Relaxed structures from a DFT study of the reaction SiH3Cl(g) → SiH3* + Cl* (dissociative adsorption) at two top atoms that surface each other across a trough (bare Si and bare Si) on otherwise H-covered Si(110)

They can include metastable forms and reference structures, such as a clean host or a free molecule. Learned potentials proposed many of the starting structures, and made any amorphous part.

A slab (ClH25Si61), relaxed in r2SCAN+rVV10 with the first 24 atoms held:
87
Lattice="11.5311 0 0 0 10.8716 0 0 0 27.5" pbc="T T F"
H 0 0.499 6
H 3.844 0.499 6
H 7.687 0.499 6
H 1.922 3.578 6
H 5.766 3.578 6
H 9.609 3.578 6
H 0 5.934 6
H 3.844 5.934 6
H 7.687 5.934 6
H 1.922 9.014 6
H 5.766 9.014 6
H 9.609 9.014 6
Si 0 1.359 7.217
Si 3.844 1.359 7.217
Si 7.687 1.359 7.217
Si 1.922 2.718 7.217
Si 5.766 2.718 7.217
Si 9.609 2.718 7.217
Si 0 6.795 7.217
Si 3.844 6.795 7.217
Si 7.687 6.795 7.217
Si 1.922 8.154 7.217
Si 5.766 8.154 7.217
Si 9.609 8.154 7.217
Si 0 -0.001 9.129
Si 3.844 0 9.134
Si 7.687 0 9.132
Si 1.922 4.077 9.129
Si 5.765 4.079 9.124
Si 9.609 4.078 9.13
Si 0 5.434 9.129
Si 3.844 5.433 9.125
Si 7.687 5.436 9.13
Si 1.922 9.513 9.132
Si 5.765 9.513 9.134
Si 9.609 9.514 9.129
Si 0 1.359 11.047
Si 1.922 2.716 11.047
Si 5.766 2.718 11.041
Si 9.61 2.719 11.049
Si 3.842 6.795 11.042
Si 7.687 6.797 11.047
Si 11.529 6.793 11.048
Si 9.609 8.154 11.046
Si 3.845 1.358 11.057
Si 7.687 1.362 11.051
Si 1.92 8.151 11.05
Si 5.764 8.155 11.057
Si 7.691 0.003 12.972
Si 11.529 0.001 12.967
Si 1.916 4.073 12.966
Si 5.768 4.089 12.959
Si 9.609 4.075 12.971
Si 3.84 5.428 12.963
Si 7.692 5.441 12.966
Si 11.53 5.437 12.97
Si 1.918 9.507 12.972
Si 5.767 9.516 12.981
Si 9.611 9.512 12.965
Si 3.839 10.868 12.98
Si 5.76 2.683 14.812
Si 3.849 6.829 14.822
Si 3.835 1.38 14.893
Si 7.686 1.376 14.89
Si 11.526 1.364 14.879
Si 1.909 2.716 14.881
Si 9.61 2.714 14.886
Si 7.7 6.8 14.881
Si 11.528 6.798 14.885
Si 1.922 8.135 14.892
Si 5.774 8.135 14.896
Si 9.614 8.151 14.878
H 3.859 0.517 16.113
H 7.663 0.504 16.103
H 11.529 0.489 16.091
H 1.891 3.602 16.085
H 9.617 3.59 16.097
H 7.714 5.917 16.086
H 11.517 5.922 16.095
H 1.935 9.012 16.102
H 5.757 9.005 16.11
H 9.612 9.026 16.089
H 4 3.774 17.495
H 6.264 4.654 17.646
H 5.849 2.285 18.026
Si 5.31 3.656 18.172
Cl 5.027 4.03 20.177

A slab (ClH25Si61), relaxed in r2SCAN+rVV10 with the first 24 atoms held:
87
Lattice="11.5311 0 0 0 10.8716 0 0 0 27.5" pbc="T T F"
H 0 0.499 6
H 3.844 0.499 6
H 7.687 0.499 6
H 1.922 3.578 6
H 5.766 3.578 6
H 9.609 3.578 6
H 0 5.934 6
H 3.844 5.934 6
H 7.687 5.934 6
H 1.922 9.014 6
H 5.766 9.014 6
H 9.609 9.014 6
Si 0 1.359 7.217
Si 3.844 1.359 7.217
Si 7.687 1.359 7.217
Si 1.922 2.718 7.217
Si 5.766 2.718 7.217
Si 9.609 2.718 7.217
Si 0 6.795 7.217
Si 3.844 6.795 7.217
Si 7.687 6.795 7.217
Si 1.922 8.154 7.217
Si 5.766 8.154 7.217
Si 9.609 8.154 7.217
Si 3.844 0 9.134
Si 7.687 0 9.132
Si 1.923 4.077 9.129
Si 5.765 4.078 9.125
Si 9.609 4.079 9.129
Si 0.001 5.434 9.129
Si 3.844 5.434 9.124
Si 7.686 5.436 9.13
Si 1.922 9.513 9.132
Si 5.765 9.513 9.133
Si 9.609 9.514 9.13
Si 0 10.871 9.13
Si 0 1.36 11.047
Si 1.923 2.716 11.048
Si 5.766 2.72 11.044
Si 9.61 2.72 11.048
Si -0.001 6.793 11.048
Si 3.843 6.793 11.042
Si 7.687 6.796 11.049
Si 9.609 8.152 11.047
Si 3.845 1.358 11.058
Si 7.688 1.363 11.052
Si 1.922 8.15 11.051
Si 5.764 8.154 11.054
Si 7.69 0.004 12.972
Si 1.919 4.075 12.966
Si 5.767 4.084 12.966
Si 9.609 4.077 12.969
Si 0 5.437 12.97
Si 3.842 5.43 12.964
Si 7.69 5.44 12.97
Si 1.919 9.506 12.974
Si 5.769 9.514 12.977
Si 9.611 9.512 12.966
Si -0.001 10.87 12.965
Si 3.841 10.866 12.979
Si 5.759 2.692 14.832
Si 3.85 6.828 14.826
Si 3.839 1.376 14.892
Si 7.684 1.378 14.89
Si 11.527 1.363 14.876
Si 1.913 2.711 14.878
Si 9.61 2.713 14.882
Si -0.001 6.799 14.885
Si 7.697 6.801 14.884
Si 1.924 8.136 14.895
Si 5.772 8.139 14.894
Si 9.614 8.149 14.878
H 3.852 0.506 16.107
H 7.673 0.504 16.102
H 11.529 0.49 16.089
H 1.9 3.593 16.084
H 9.622 3.589 16.094
H 7.711 5.922 16.094
H 11.519 5.921 16.095
H 1.937 9.012 16.104
H 5.76 9.022 16.098
H 9.614 9.025 16.09
H 5.682 5.056 17.474
H 3.307 4.695 17.861
Si 4.545 5.313 18.383
Cl 4.249 7.347 18.514
H 4.846 4.812 19.741
